Relaxed crystal structures

Sb3Te7 (I4/mmm), relaxed in r2SCAN+rVV10:
{"group": "I4/mmm", "cell": {"a": 6.096, "c": 18.041}, "sites": [["Sb", "2a", 0, 0, 0], ["Sb", "4c", 0, 0.5, 0], ["Te", "2b", 0, 0, 0.5], ["Te", "4e", 0, 0, 0.1692], ["Te", "8g", 0, 0.5, 0.167]]}

Sb3Te7 (R-3m), relaxed in r2SCAN+rVV10:
{"group": "R-3m", "cell": {"a": 4.368, "c": 117.164}, "sites": [["Te", "3a", 0, 0, 0], ["Sb", "6c", 0, 0, 0.3499], ["Te", "6c", 0, 0, 0.6974], ["Te", "6c", 0, 0, 0.0549], ["Sb", "6c", 0, 0, 0.4023], ["Te", "6c", 0, 0, 0.7522], ["Sb", "6c", 0, 0, 0.1018], ["Te", "6c", 0, 0, 0.4497], ["Te", "6c", 0, 0, 0.8021], ["Te", "6c", 0, 0, 0.1504], ["Te", "3b", 0, 0, 0.5]]}

Sb3Te7 (C2), relaxed in r2SCAN+rVV10:
{"group": "C2", "cell": {"a": 7.496, "b": 4.293, "c": 163.176, "beta": 91.43}, "sites": [["Te", "4c", 0.1387, 0.0346, 0.0062], ["Te", "4c", 0.0096, 0.6222, 0.0187], ["Te", "4c", 0.8818, 0.0364, 0.0311], ["Te", "4c", 0.1592, 0.0398, 0.0434], ["Te", "4c", 0.029, 0.6264, 0.056], ["Te", "4c", 0.9045, 0.0482, 0.0684], ["Te", "4c", 0.1821, 0.0581, 0.0805], ["Te", "4c", 0.0457, 0.639, 0.0935], ["Te", "4c", 0.9238, 0.087, 0.1055], ["Te", "4c", 0.2022, 0.1055, 0.1171], ["Te", "4c", 0.521, 0.1863, 0.132], ["Sb", "4c", 0.8718, 0.1766, 0.1426], ["Te", "4c", 0.1897, 0.1857, 0.1547], ["Sb", "4c", 0.5382, 0.188, 0.1667], ["Te", "4c", 0.8646, 0.188, 0.1771], ["Te", "4c", 0.1973, 0.1919, 0.1949], ["Sb", "4c", 0.5371, 0.1917, 0.2053], ["Te", "4c", 0.8735, 0.1919, 0.2174], ["Sb", "4c", 0.2134, 0.1921, 0.2294], ["Te", "4c", 0.5503, 0.192, 0.2398], ["Te", "4c", 0.8904, 0.192, 0.2578], ["Sb", "4c", 0.2289, 0.1921, 0.2681], ["Te", "4c", 0.5673, 0.192, 0.2802], ["Sb", "4c", 0.9061, 0.1921, 0.2922], ["Te", "4c", 0.2442, 0.192, 0.3026], ["Te", "4c", 0.5853, 0.1921, 0.3206], ["Sb", "4c", 0.9236, 0.1921, 0.3309], ["Te", "4c", 0.2623, 0.1921, 0.343], ["Sb", "4c", 0.6009, 0.1921, 0.355], ["Te", "4c", 0.9392, 0.1921, 0.3654], ["Te", "4c", 0.2804, 0.1922, 0.3834], ["Sb", "4c", 0.6187, 0.1922, 0.3937], ["Te", "4c", 0.9574, 0.1922, 0.4058], ["Sb", "4c", 0.296, 0.1922, 0.4178], ["Te", "4c", 0.6343, 0.1922, 0.4282], ["Te", "4c", 0.9755, 0.1923, 0.4462], ["Sb", "4c", 0.3138, 0.1923, 0.4565], ["Te", "4c", 0.6524, 0.1923, 0.4686], ["Sb", "4c", 0.9911, 0.1923, 0.4807], ["Te", "4c", 0.3294, 0.1923, 0.491]]}

Sb3Te7 (C2), relaxed in r2SCAN+rVV10:
{"group": "C2", "cell": {"a": 7.479, "b": 4.3, "c": 163.505, "beta": 90.24}, "sites": [["Te", "2a", 0, 0.725, 0], ["Te", "4c", 0.8652, 0.1346, 0.0124], ["Te", "4c", 0.1382, 0.134, 0.0248], ["Te", "4c", 0.0038, 0.7231, 0.0372], ["Te", "4c", 0.8693, 0.1323, 0.0497], ["Te", "4c", 0.1426, 0.1294, 0.0621], ["Te", "4c", 0.0095, 0.714, 0.0744], ["Te", "4c", 0.8765, 0.1236, 0.0869], ["Te", "4c", 0.1509, 0.1073, 0.0993], ["Te", "4c", 0.03, 0.6641, 0.1113], ["Te", "4c", 0.9454, 0.0982, 0.1245], ["Sb", "4c", 0.2629, 0.094, 0.1361], ["Te", "4c", 0.1212, 0.5795, 0.1467], ["Te", "4c", 0.9821, 0.0526, 0.1642], ["Sb", "4c", 0.3143, 0.0555, 0.1745], ["Te", "4c", 0.651, 0.051, 0.1866], ["Sb", "4c", 0.9835, 0.0528, 0.1986], ["Te", "4c", 0.319, 0.0505, 0.2089], ["Te", "4c", 0.6551, 0.0481, 0.2269], ["Sb", "4c", 0.9889, 0.0484, 0.2372], ["Te", "4c", 0.3228, 0.0481, 0.2492], ["Sb", "4c", 0.6566, 0.0482, 0.2613], ["Te", "4c", 0.9906, 0.0481, 0.2716], ["Te", "4c", 0.3248, 0.0479, 0.2896], ["Sb", "4c", 0.6587, 0.0479, 0.2999], ["Te", "4c", 0.9925, 0.0479, 0.3119], ["Sb", "4c", 0.3263, 0.0479, 0.324], ["Te", "4c", 0.6602, 0.0479, 0.3343], ["Te", "4c", 0.9941, 0.048, 0.3523], ["Sb", "4c", 0.328, 0.048, 0.3626], ["Te", "4c", 0.6618, 0.048, 0.3746], ["Sb", "4c", 0.9956, 0.048, 0.3867], ["Te", "4c", 0.3295, 0.048, 0.397], ["Te", "4c", 0.6633, 0.0481, 0.415], ["Sb", "4c", 0.9972, 0.0481, 0.4253], ["Te", "4c", 0.3309, 0.0481, 0.4373], ["Sb", "4c", 0.6647, 0.0482, 0.4493], ["Te", "4c", 0.9986, 0.0481, 0.4597], ["Te", "4c", 0.3323, 0.0482, 0.4776], ["Sb", "4c", 0.6662, 0.0482, 0.488], ["Te", "2b", 0, 0.0482, 0.5]]}

Sb3Te7 (C2/m), relaxed in r2SCAN+rVV10:
{"group": "C2/m", "cell": {"a": 7.623, "b": 4.264, "c": 40.044, "beta": 90.47}, "sites": [["Sb", "4i", 0.0394, 0, 0.4259], ["Sb", "4i", 0.0485, 0, 0.2774], ["Sb", "4i", 0.4346, 0, 0.9218], ["Te", "4i", 0.1238, 0, 0.8742], ["Te", "4i", 0.2043, 0, 0.0355], ["Te", "4i", 0.2565, 0, 0.7703], ["Te", "4i", 0.2733, 0, 0.6186], ["Te", "4i", 0.3149, 0, 0.1781], ["Te", "4i", 0.3755, 0, 0.4713], ["Te", "4i", 0.4088, 0, 0.3206]]}

Sb3Te7 (P-3m1), relaxed in r2SCAN+rVV10:
{"group": "P-3m1", "cell": {"a": 4.275, "c": 124.256}, "sites": [["Te", "1a", 0, 0, 0], ["Te", "2d", "1/3", "2/3", 0.0147], ["Te", "2d", "2/3", "1/3", 0.0352], ["Te", "2c", 0, 0, 0.0499], ["Te", "2d", "1/3", "2/3", 0.0647], ["Te", "2d", "2/3", "1/3", 0.0857], ["Te", "2c", 0, 0, 0.1003], ["Te", "2d", "1/3", "2/3", 0.1149], ["Te", "2d", "2/3", "1/3", 0.1375], ["Sb", "2c", 0, 0, 0.1513], ["Te", "2d", "1/3", "2/3", 0.1673], ["Sb", "2d", "2/3", "1/3", 0.1832], ["Te", "2c", 0, 0, 0.1969], ["Te", "2d", "1/3", "2/3", 0.2208], ["Sb", "2d", "2/3", "1/3", 0.2345], ["Te", "2c", 0, 0, 0.2504], ["Sb", "2d", "1/3", "2/3", 0.2664], ["Te", "2d", "2/3", "1/3", 0.2801], ["Te", "2c", 0, 0, 0.304], ["Sb", "2d", "1/3", "2/3", 0.3177], ["Te", "2d", "2/3", "1/3", 0.3336], ["Sb", "2c", 0, 0, 0.3495], ["Te", "2d", "1/3", "2/3", 0.3632], ["Te", "2d", "2/3", "1/3", 0.3872], ["Sb", "2c", 0, 0, 0.4009], ["Te", "2d", "1/3", "2/3", 0.4168], ["Sb", "2d", "2/3", "1/3", 0.4327], ["Te", "2c", 0, 0, 0.4464], ["Te", "2d", "1/3", "2/3", 0.4704], ["Sb", "2d", "2/3", "1/3", 0.4841], ["Te", "1b", 0, 0, 0.5]]}

Sb3Te7 (P1), relaxed in r2SCAN+rVV10:
{"group": "P1", "cell": {"a": 12.697, "b": 11.145, "c": 16.257, "alpha": 72.51, "beta": 92.58, "gamma": 79.62}, "sites": [["Te", "1a", 0, 0, 0], ["Te", "1a", 0.3325, -0.0028, 0.0023], ["Te", "1a", 0.6678, 0.005, -0.0032], ["Te", "1a", 0.11, 0.3298, 0.0023], ["Te", "1a", 0.446, 0.336, -0.0015], ["Te", "1a", 0.7774, 0.3364, -0.0014], ["Te", "1a", 0.2232, 0.666, 0.0012], ["Te", "1a", 0.5553, 0.6696, -0.0005], ["Te", "1a", 0.8891, 0.6683, -0.0006], ["Sb", "1a", 0.167, 0.047, 0.131], ["Sb", "1a", 0.4993, 0.0537, 0.127], ["Sb", "1a", 0.8345, 0.0508, 0.1326], ["Sb", "1a", 0.2779, 0.3837, 0.1293], ["Sb", "1a", 0.6112, 0.3849, 0.1313], ["Sb", "1a", 0.9453, 0.3837, 0.1284], ["Sb", "1a", 0.3886, 0.7155, 0.1316], ["Sb", "1a", 0.7225, 0.7212, 0.127], ["Sb", "1a", 0.0572, 0.7157, 0.1323], ["Te", "1a", 0.333, 0.1072, 0.2401], ["Te", "1a", 0.6596, 0.1134, 0.2412], ["Te", "1a", 0.9969, 0.1097, 0.2438], ["Te", "1a", 0.4385, 0.4404, 0.2423], ["Te", "1a", 0.7761, 0.448, 0.2403], ["Te", "1a", 0.1078, 0.442, 0.2415], ["Te", "1a", 0.5562, 0.7786, 0.2393], ["Te", "1a", 0.8829, 0.7797, 0.2422], ["Te", "1a", 0.2188, 0.7717, 0.245], ["Sb", "1a", 0.2799, 0.2797, 0.8742], ["Sb", "1a", 0.6117, 0.2881, 0.8657], ["Sb", "1a", 0.9458, 0.2818, 0.8688], ["Sb", "1a", 0.3907, 0.6187, 0.8665], ["Sb", "1a", 0.7243, 0.6164, 0.8703], ["Sb", "1a", 0.0547, 0.6142, 0.8739], ["Sb", "1a", 0.5031, 0.9497, 0.8717], ["Sb", "1a", 0.8325, 0.9531, 0.8687], ["Sb", "1a", 0.1681, 0.949, 0.8676], ["Te", "1a", 0.1179, 0.2226, 0.7583], ["Te", "1a", 0.4444, 0.2282, 0.7604], ["Te", "1a", 0.7827, 0.2259, 0.7543], ["Te", "1a", 0.2237, 0.5532, 0.7629], ["Te", "1a", 0.5606, 0.5627, 0.7542], ["Te", "1a", 0.8941, 0.5577, 0.759], ["Te", "1a", 0.3393, 0.8925, 0.7563], ["Te", "1a", 0.6684, 0.8948, 0.7585], ["Te", "1a", 0.0039, 0.8859, 0.7589], ["Te", "1a", 0.9174, 0.1253, 0.4988], ["Te", "1a", 0.3269, 0.3174, 0.5048], ["Te", "1a", 0.7188, 0.5239, 0.4908], ["Te", "1a", 0.12, 0.7245, 0.5067], ["Te", "1a", 0.5237, 0.9206, 0.4927], ["Te", "1a", 0.1305, 0.0173, 0.5723], ["Te", "1a", 0.5453, 0.2044, 0.5592], ["Te", "1a", 0.9317, 0.4109, 0.5626], ["Te", "1a", 0.3369, 0.6199, 0.5715], ["Te", "1a", 0.7401, 0.8062, 0.5534], ["Te", "1a", 0.252, 0.1344, 0.4456], ["Te", "1a", 0.6559, 0.3346, 0.4296], ["Te", "1a", 0.0615, 0.5322, 0.4464], ["Te", "1a", 0.4472, 0.7358, 0.4355], ["Te", "1a", 0.8643, 0.9335, 0.4348]]}

Sb3Te7 (C2), relaxed in r2SCAN+rVV10:
{"group": "C2", "cell": {"a": 7.433, "b": 4.302, "c": 82.719, "beta": 92.08}, "sites": [["Sb", "4c", 0.0729, -0.0022, 0.2722], ["Sb", "4c", 0.0617, 0.4959, 0.6483], ["Sb", "4c", 0.125, 0.996, 0.3994], ["Sb", "4c", 0.1147, 0.5, 0.7756], ["Sb", "4c", 0.1567, 0.9964, 0.4761], ["Sb", "4c", 0.1606, 0.5464, 0.8519], ["Te", "2a", 0, 0.2779, 0], ["Te", "2b", 0, 0.4964, 0.5], ["Te", "4c", 0.0019, 0.0369, 0.8752], ["Te", "4c", 0.0443, 0.998, 0.2039], ["Te", "4c", 0.0332, 0.4961, 0.5801], ["Te", "4c", 0.0467, 0.265, 0.074], ["Te", "4c", 0.0965, 0.996, 0.3312], ["Te", "4c", 0.0847, 0.496, 0.7074], ["Te", "4c", 0.1111, 0.8688, 0.9507], ["Te", "4c", 0.1513, 0.8707, 0.0245], ["Te", "4c", 0.1865, 0.5257, 0.1689], ["Te", "4c", 0.1851, 0.9964, 0.5444], ["Te", "4c", 0.2299, 0.4965, 0.2484], ["Te", "4c", 0.2263, 0.8823, 0.0981], ["Te", "4c", 0.2184, 0.9961, 0.6245]]}
